Relaxed structures: Fd-3m PrPt2(111) on P63/mmc TaS2(0001)

1 cell of PrPt2(111) on 3 of TaS2(0001), with [1-10] along [1-100]; the film is strained by +4.7% and +4.7% in the plane and −3.9% along its normal. The learned potential PET-MAD placed the film on the substrate, for up to three pairs of terminations. DFT then relaxed up to 6 Å on each side of the interface, with the rest of the substrate held and the rest of the film rigid, and the same atoms of each slab alone.

The interface (6 Pr, 12 Pt, 12 S and 6 Ta atoms), relaxed in r2SCAN+rVV10:
36
Lattice="0 5.7538 0 -4.9829 -2.8769 0 0 0 35.84" pbc="T T F"
S -1.666 -0.953 6.873
S -3.327 1.924 6.873
S -0.005 1.924 6.873
Ta -3.325 0.008 8.433
Ta -0.003 0.008 8.433
Ta -1.664 2.885 8.433
S -1.662 -0.948 9.978
S -3.323 1.929 9.978
S -0.001 1.929 9.978
S -3.312 -1.903 12.926
S -4.98 0.982 12.941
S -1.645 0.966 12.927
Ta -1.644 2.883 14.447
Ta -4.969 -2.859 14.484
Ta -3.314 0.02 14.461
S -3.273 -1.863 16.013
S -4.978 0.941 16.109
S -1.668 0.964 16.051
Pr -4.814 -2.747 18.113
Pt -1.139 3.159 18.256
Pr -3.126 0.102 18.501
Pt -2.899 3.108 20.389
Pt -0.516 1.642 20.511
Pt -0.437 4.47 20.593
Pr -2.902 0.202 22.062
Pt -4.497 3.112 22.623
Pr -1.226 3.092 23.089
Pt -3.713 -1.224 24.758
Pt -1.225 0.216 24.76
Pt -3.712 1.654 24.762
Pr -1.226 3.098 26.421
Pt -2.885 0.211 26.882
Pr -4.548 3.1 28.144
Pt -4.599 0.223 28.944
Pt -2.028 1.704 28.941
Pt -2.026 4.488 28.95

The strained slab of Fd-3m PrPt2(111) alone (6 Pr and 12 Pt atoms), relaxed in r2SCAN+rVV10:
18
Lattice="0 5.7538 0 -4.9829 -2.8769 0 0 0 25.6" pbc="T T F"
Pr -4.601 -2.498 7.262
Pt -1.153 2.942 7.684
Pr -2.959 0.392 8.419
Pt -2.919 3.196 9.811
Pt -0.441 4.629 9.785
Pt -0.402 1.713 9.975
Pr -2.875 0.223 11.654
Pt -4.517 3.06 12.041
Pr -1.209 3.097 12.515
Pt -3.696 -1.219 14.184
Pt -1.208 0.221 14.186
Pt -3.695 1.659 14.188
Pr -1.208 3.103 15.847
Pt -2.868 0.216 16.308
Pr -4.531 3.105 17.57
Pt -4.582 0.228 18.369
Pt -2.011 1.709 18.366
Pt -2.009 4.493 18.376

The interface (6 Pr, 12 Pt, 12 S and 6 Ta atoms), relaxed in r2SCAN+rVV10:
36
Lattice="0 5.7538 0 -4.9829 -2.8769 0 0 0 38.4" pbc="T T F"
S -1.666 -0.953 7.698
S -3.327 1.924 7.698
S -0.005 1.924 7.698
Ta -3.325 0.008 9.258
Ta -0.003 0.008 9.258
Ta -1.664 2.885 9.258
S -1.662 -0.948 10.803
S -3.323 1.929 10.803
S -0.001 1.929 10.803
S -3.307 -1.909 13.779
S -1.667 0.982 13.779
S -0.006 3.836 13.778
Ta -3.322 0.008 15.308
Ta 0 0.01 15.292
Ta -1.659 2.887 15.322
S -3.366 -1.916 16.895
S -1.633 0.935 16.894
S -4.967 1.013 16.894
Pt -1.668 2.892 18.526
Pr -3.321 0.015 18.969
Pt -0.818 1.466 20.687
Pt -3.324 2.869 20.689
Pt -0.857 4.335 20.694
Pr -3.335 0.008 22.302
Pt -0.006 0.014 22.8
Pr -1.669 2.891 23.256
Pt -4.156 -1.422 24.947
Pt -1.668 0.018 24.948
Pt -4.155 1.456 24.95
Pr -1.673 2.898 26.638
Pt -3.328 0.015 27.129
Pr -0.014 0.021 27.482
Pt -2.466 1.484 29.263
Pt -0.038 2.904 29.265
Pt -2.484 4.301 29.265
Pr -0.014 0.046 30.654

The strained slab of Fd-3m PrPt2(111) alone (6 Pr and 12 Pt atoms), relaxed in r2SCAN+rVV10:
18
Lattice="0 5.7538 0 -4.9829 -2.8769 0 0 0 25.6" pbc="T T F"
Pt -1.674 2.853 6.782
Pr -3.057 0.227 7.154
Pt -0.789 1.492 8.935
Pt -3.299 2.887 8.935
Pt -0.846 4.333 8.905
Pr -3.329 0.018 10.492
Pt -0.002 0.01 11.017
Pr -1.673 2.895 11.518
Pt -4.154 -1.423 13.162
Pt -1.666 0.016 13.163
Pt -4.153 1.454 13.165
Pr -1.671 2.897 14.853
Pt -3.326 0.013 15.344
Pr -0.012 0.019 15.697
Pt -2.465 1.483 17.478
Pt -0.036 2.903 17.48
Pt -2.482 4.299 17.48
Pr -0.012 0.044 18.869

The interface (6 Pr, 12 Pt, 12 S and 6 Ta atoms), relaxed in r2SCAN+rVV10:
36
Lattice="0 5.7538 0 -4.9829 -2.8769 0 0 0 38.4" pbc="T T F"
S -1.666 -0.953 7.316
S -3.327 1.924 7.316
S -0.005 1.924 7.316
Ta -3.325 0.008 8.875
Ta -0.003 0.008 8.875
Ta -1.664 2.885 8.875
S -1.662 -0.948 10.421
S -3.323 1.929 10.421
S -0.001 1.929 10.421
S -4.962 0.933 13.415
S -1.635 0.927 13.413
S -3.305 3.805 13.414
Ta -3.301 -0.026 14.934
Ta -1.644 2.848 14.934
Ta -4.963 2.847 14.95
S -4.964 0.899 16.52
S -1.662 0.944 16.526
S -3.278 3.824 16.521
Pr -4.942 2.832 18.58
Pt -4.857 -0.111 20.315
Pt -2.398 1.224 20.309
Pt -2.456 4.174 20.332
Pr -4.881 2.685 21.888
Pt -1.566 2.68 22.388
Pr -3.22 -0.187 22.883
Pt -0.732 1.247 24.54
Pt -3.228 2.686 24.538
Pt -0.733 4.123 24.536
Pr -3.234 -0.184 26.2
Pt -4.897 2.688 26.687
Pr -1.571 2.682 27.219
Pt -4.079 -1.619 28.806
Pt -1.573 -0.165 28.797
Pt -4.081 1.258 28.847
Pr -1.866 3.054 30.647
Pt -3.159 -0.256 30.969

The strained slab of Fd-3m PrPt2(111) alone (6 Pr and 12 Pt atoms), relaxed in r2SCAN+rVV10:
18
Lattice="0 5.7538 0 -4.9829 -2.8769 0 0 0 25.6" pbc="T T F"
Pr -4.925 2.662 6.804
Pt -4.833 -0.295 8.172
Pt -2.468 1.219 8.187
Pt -2.342 4.145 8.201
Pr -4.822 2.621 9.962
Pt -1.51 2.612 10.308
Pr -3.166 -0.248 10.805
Pt -0.675 1.187 12.496
Pt -3.171 2.626 12.494
Pt -0.676 4.063 12.493
Pr -3.177 -0.244 14.157
Pt -4.84 2.629 14.644
Pr -1.514 2.623 15.175
Pt -4.022 -1.679 16.763
Pt -1.516 -0.224 16.753
Pt -4.024 1.198 16.804
Pr -1.809 2.994 18.604
Pt -3.102 -0.316 18.925
